Relaxed structures from a DFT study of O on N's site next to interstitial H in GaN (P63mc)

They can include metastable forms and reference structures, such as a clean host or a free molecule. Learned potentials proposed many of the starting structures, and made any amorphous part.

A periodic cell (Ga78HN77O), relaxed in r2SCAN:
157
Lattice="11.1433 -2.7573 5.1844 -1.5919 -8.2718 10.3687 6.3676 -5.5145 -10.3687" pbc="T T T"
N 7.957 -6.435 -8.412
Ga 6.362 -7.356 -7.778
N 6.364 -7.36 -5.825
N 9.553 -7.356 -5.829
N 12.739 -7.356 -5.83
N 4.766 -4.602 -5.829
Ga 6.362 -9.198 -5.181
Ga 4.775 -6.438 -5.184
Ga 7.957 -6.443 -5.199
Ga 11.147 -6.437 -5.195
N 6.336 -3.661 -3.26
N 6.373 -9.177 -3.225
N 9.553 -9.207 -3.25
N 12.734 -9.192 -3.228
N 15.916 -9.193 -3.23
N 4.782 -6.433 -3.228
N 7.965 -6.43 -3.238
N 11.146 -6.438 -3.248
N 3.174 -3.673 -3.235
Ga 7.929 -4.579 -2.714
Ga 4.783 -10.099 -2.589
Ga 7.96 -10.109 -2.593
Ga 11.145 -10.115 -2.591
Ga 14.325 -10.113 -2.59
Ga 9.561 -7.37 -2.616
Ga 12.73 -7.353 -2.583
Ga 15.912 -7.355 -2.598
Ga 6.38 -7.34 -2.576
Ga 4.758 -4.595 -2.604
O 7.786 -4.494 -0.793
N 9.578 -7.429 -0.69
N 11.22 -4.584 -0.689
N 6.363 -12.866 -0.636
N 4.791 -10.089 -0.635
N 7.956 -10.115 -0.64
N 11.159 -10.135 -0.64
N 14.328 -10.116 -0.636
N 12.727 -7.353 -0.634
N 3.198 -7.346 -0.638
N 6.424 -7.299 -0.62
N 4.748 -4.594 -0.648
N 3.177 -1.835 -0.639
Ga 11.153 -11.964 0
Ga 14.327 -11.955 0.002
Ga 4.782 -11.931 0.008
Ga 7.952 -11.947 0.001
Ga 3.19 -9.185 -0.001
Ga 6.386 -9.162 0.003
Ga 9.564 -9.224 -0.01
Ga 12.735 -9.19 -0.001
Ga 4.795 -6.431 0.006
Ga 11.109 -6.418 -0.004
Ga 14.316 -6.434 -0.006
Ga 3.159 -3.674 -0.001
Ga 6.27 -3.622 -0.006
Ga 1.584 -0.917 0.003
Ga 8.071 -6.428 0.061
Ga 9.602 -3.779 0.062
H 9.346 -5.398 0.519
N 9.551 -9.192 1.948
N 6.378 -3.684 1.928
N 9.552 -14.709 1.951
N 4.774 -11.948 1.961
N 7.958 -11.95 1.955
N 11.143 -11.948 1.953
N 14.329 -11.945 1.955
N 3.184 -9.189 1.952
N 6.365 -9.195 1.955
N 12.738 -9.192 1.954
N 7.913 -6.461 2.02
N 1.587 -6.433 1.951
N 4.767 -6.436 1.957
N 11.142 -6.436 1.962
N 3.184 -3.678 1.952
N 9.552 -3.622 2.021
Ga 6.366 -12.868 2.592
Ga 9.553 -12.867 2.588
Ga 12.736 -12.861 2.591
Ga 4.775 -10.108 2.589
Ga 7.96 -10.108 2.59
Ga 11.143 -10.107 2.589
Ga 14.33 -10.108 2.593
Ga 3.176 -7.351 2.592
Ga 6.341 -7.368 2.622
Ga 9.545 -7.354 2.603
Ga 12.727 -7.352 2.59
Ga 1.588 -4.597 2.592
Ga 4.778 -4.601 2.589
Ga 7.971 -4.602 2.604
Ga 11.139 -4.594 2.602
Ga 3.183 -1.84 2.589
Ga 6.374 -1.838 2.589
N 6.363 -12.868 4.549
N 9.556 -12.867 4.54
N 12.742 -12.863 4.543
N 1.614 -10.11 4.542
N 4.78 -10.104 4.541
N 7.962 -10.111 4.545
N 11.146 -10.105 4.542
N 12.725 -7.354 4.546
N 3.181 -7.348 4.546
N 1.589 -4.594 4.543
N 4.782 -4.597 4.539
N 14.33 -15.604 4.571
N 6.356 -7.362 4.572
N 9.547 -7.358 4.557
N 7.957 -4.593 4.556
N 11.141 -4.596 4.555
Ga 12.731 -14.698 5.191
Ga 4.757 -11.942 5.156
Ga 7.964 -11.949 5.17
Ga 11.15 -11.943 5.174
Ga 3.19 -9.186 5.182
Ga 6.371 -9.199 5.195
Ga 9.551 -9.195 5.192
Ga 12.74 -9.191 5.183
Ga 1.59 -6.429 5.186
Ga 4.771 -6.434 5.192
Ga 7.954 -6.436 5.188
Ga 11.135 -6.436 5.189
Ga 3.185 -3.683 5.173
Ga 6.368 -3.676 5.19
Ga 9.55 -3.668 5.184
N 12.728 -14.704 7.141
N 7.958 -11.958 7.132
N 11.153 -11.942 7.119
N 3.177 -9.185 7.136
N 6.371 -9.204 7.149
N 9.542 -9.202 7.148
N 1.587 -6.432 7.138
N 4.775 -6.439 7.143
N 7.958 -6.438 7.143
N 11.138 -6.438 7.142
Ga 9.57 -12.87 7.754
Ga 12.737 -12.865 7.774
Ga 1.585 -10.107 7.773
Ga 4.766 -10.1 7.769
Ga 7.958 -10.13 7.798
Ga 11.142 -10.111 7.777
Ga -0.004 -7.352 7.778
Ga 6.369 -7.36 7.78
Ga 9.547 -7.361 7.782
Ga 3.178 -7.348 7.778
N 4.761 -10.089 9.723
N 11.147 -10.103 9.73
N 6.376 -7.376 9.733
N 9.546 -7.372 9.736
N 3.179 -7.346 9.731
N 7.947 -10.187 9.753
Ga 11.173 -11.942 10.36
Ga 3.168 -9.175 10.368
Ga 6.378 -9.215 10.376
Ga 9.539 -9.218 10.375
N 11.139 -11.946 12.318
N 6.366 -9.183 12.326
N 9.553 -9.178 12.329
Ga 7.961 -10.077 12.991
